Relaxed surfaces of HfBiIr (F-43m)

Miller indices refer to the conventional cell with roughly a = 6.4 Å. A slab's termination, or an adsorbate's site, needn't be the most stable one. Unless it was free, the lattice is the bulk crystal's, which may come from another functional.

A (110) slab (7 Bi, 7 Hf and 7 Ir atoms), relaxed in r2SCAN+rVV10:
21
Lattice="4.5216 0 0 0 6.3945 0 0 0 28.5648" pbc="T T F"
Bi 0 3.379 7.174
Hf 0 0.107 7.67
Ir 2.261 1.591 7.686
Hf 2.261 3.145 9.696
Ir 0 4.796 9.747
Bi 2.261 6.32 9.822
Ir 2.261 1.56 12.034
Bi 0 3.167 12.002
Hf 0 6.366 12.034
Hf 2.261 3.162 14.282
Ir 0 4.762 14.282
Bi 2.261 6.352 14.282
Ir 2.261 1.56 16.53
Hf 0 6.366 16.531
Bi 0 3.167 16.563
Bi 2.261 6.32 18.743
Ir 0 4.796 18.818
Hf 2.261 3.145 18.868
Hf 0 0.107 20.895
Ir 2.261 1.591 20.879
Bi 0 3.379 21.391

A (100) slab (10 Bi, 10 Hf and 10 Ir atoms), relaxed in r2SCAN+rVV10:
30
Lattice="6.3945 0 0 0 6.3945 0 0 0 30.9863" pbc="T T F"
Ir 1.599 4.796 7.88
Bi 3.42 0.222 8.824
Bi 6.172 2.975 8.824
Hf 3.052 3.343 9.263
Hf 0.145 6.249 9.263
Ir 1.599 1.599 10.727
Ir 4.796 4.796 10.728
Hf 0.002 3.199 12.24
Hf 3.195 6.393 12.24
Bi 6.388 0.006 12.34
Bi 3.203 3.191 12.34
Ir 4.796 1.599 13.892
Ir 1.599 4.796 13.889
Hf 0.002 0 15.493
Bi 3.197 0 15.493
Bi 0 3.197 15.493
Hf 3.195 3.197 15.493
Ir 1.599 1.599 17.097
Ir 4.796 4.796 17.094
Bi 3.203 3.203 18.647
Bi 6.388 6.388 18.647
Hf 3.195 0.002 18.746
Hf 0.002 3.195 18.746
Ir 4.796 1.599 20.259
Ir 1.599 4.796 20.259
Hf 0.145 0.146 21.723
Hf 3.052 3.052 21.723
Bi 6.172 3.42 22.162
Bi 3.42 6.172 22.162
Ir 1.599 1.599 23.106

A (111) slab (4 Bi, 4 Hf and 4 Ir atoms), relaxed in r2SCAN+rVV10 with the first 6 atoms held:
12
Lattice="4.5216 0 0 -2.2608 3.9158 0 0 0 27.9215" pbc="T T F"
Bi 2.261 1.305 11.192
Ir 0 0 12.115
Hf 0 2.611 13.038
Bi 0 0 14.884
Ir 0 2.611 15.807
Hf 2.261 1.305 16.73
Bi 0 2.611 7.53
Ir 2.261 1.305 8.463
Hf 0 0 9.313
Bi 0 2.611 18.583
Ir 2.261 1.305 19.533
Hf 0 0 20.316

A (331) slab (10 Bi, 10 Hf and 10 Ir atoms), relaxed in r2SCAN+rVV10 with the first 12 atoms held:
30
Lattice="4.5216 0 0 2.2608 9.8546 0 0 0 28.9365" pbc="T T F"
Bi 4.522 4.149 11.901
Ir 2.261 2.593 12.268
Hf 4.522 1.037 12.634
Bi 2.261 7.78 13.368
Ir 4.522 6.224 13.735
Hf 2.261 4.668 14.101
Bi 2.261 1.556 14.835
Ir 0 0 15.202
Hf 4.522 8.299 15.568
Bi 4.522 5.187 16.302
Ir 2.261 3.631 16.669
Hf 4.522 2.075 17.035
Bi 4.522 3.074 7.422
Ir 2.261 1.571 8.06
Hf 4.522 0.057 8.38
Bi 2.261 6.827 8.663
Ir 4.522 5.16 9.359
Hf 2.261 3.665 9.665
Bi 2.261 0.481 10.528
Ir 2.261 8.809 10.782
Hf 4.522 7.201 11.089
Bi 2.261 8.81 17.786
Ir 4.522 7.286 18.154
Hf 2.261 5.707 18.537
Bi 2.261 2.507 19.174
Ir 4.522 1.018 19.64
Hf 4.522 9.321 19.965
Ir 2.261 4.626 20.853
Bi 4.522 6.432 20.991
Hf 4.522 3.226 21.165
